Relaxed point defects in Th2MoAs2O12 (C2/c)

Each is one defect in a periodic cell, named by the atoms that it adds and removes. Nearby atoms may have rearranged, and its site needn't be the most stable one. Unless it was free, the lattice is the bulk crystal's, which may come from another functional.

One O vacancy (As8Mo4O47Th8), relaxed in r2SCAN:
67
Lattice="9.4064 3.4627 0.1961 -1.1152 6.9255 9.0261 -2.2303 0 18.0523" pbc="T T T"
O 0.7 0.423 1.427
O 7.959 3.624 3.556
Th 5.895 4.355 4.34
O 2.488 1.45 5.476
O 4.714 5.935 5.729
O 4.777 2.99 5.96
O 7.526 4.992 5.953
O 2.242 4.14 6.057
As 3.118 2.743 6.312
Mo -0.792 0.551 6.759
As 4.697 6.216 7.44
O 3.041 6.519 7.641
O 0.323 1.452 7.788
O 5.619 7.561 7.776
O 3.165 2.426 8.006
O 5.287 4.854 8.198
Th 5.386 2.644 8.841
Th 1.874 7.644 9.604
O 1.884 5.369 10.002
O 4.094 7.918 10.23
O -0.319 0.456 10.283
O 1.67 2.71 10.531
O 6.947 8.757 10.461
O 4.193 3.826 10.636
As 2.531 4.103 10.871
Mo 7.991 9.678 11.54
As 4.111 7.741 12.043
O 2.395 7.217 12.074
O -0.302 5.273 12.328
O 4.897 6.214 12.251
O 7.046 4.001 12.479
O 2.512 4.398 12.569
Th 4.811 4.288 13.325
Th 1.325 6.122 13.928
O 1.33 1.482 14.58
O 3.579 5.896 14.769
O -0.9 6.464 14.765
O 6.384 4.925 15.048
O 1.074 4.167 15.086
O 3.613 3.048 15.217
As 1.947 2.784 15.43
Mo -1.951 0.504 15.883
As 3.562 6.205 16.466
O 1.906 6.543 16.655
O 4.478 7.57 16.783
O -0.864 1.408 16.935
O 6.466 9.901 16.957
O 1.926 2.444 17.122
O 4.09 4.9 17.359
Th 4.186 2.622 17.872
Th 0.783 7.662 18.487
O 0.917 5.428 19.08
O 3.05 7.917 19.275
O 5.838 8.909 19.537
O 0.502 2.771 19.651
O 3.094 3.766 19.879
As 1.416 4.12 19.981
Mo -2.466 6.404 20.342
As 3.032 7.647 20.978
O 1.386 7.318 21.213
O 3.95 6.279 21.311
O -1.371 5.484 21.377
O 1.386 4.493 21.663
O 3.647 8.948 21.81
Th 0.174 6.175 23.082
O -2.037 6.399 23.916
O 5.282 9.878 26.076
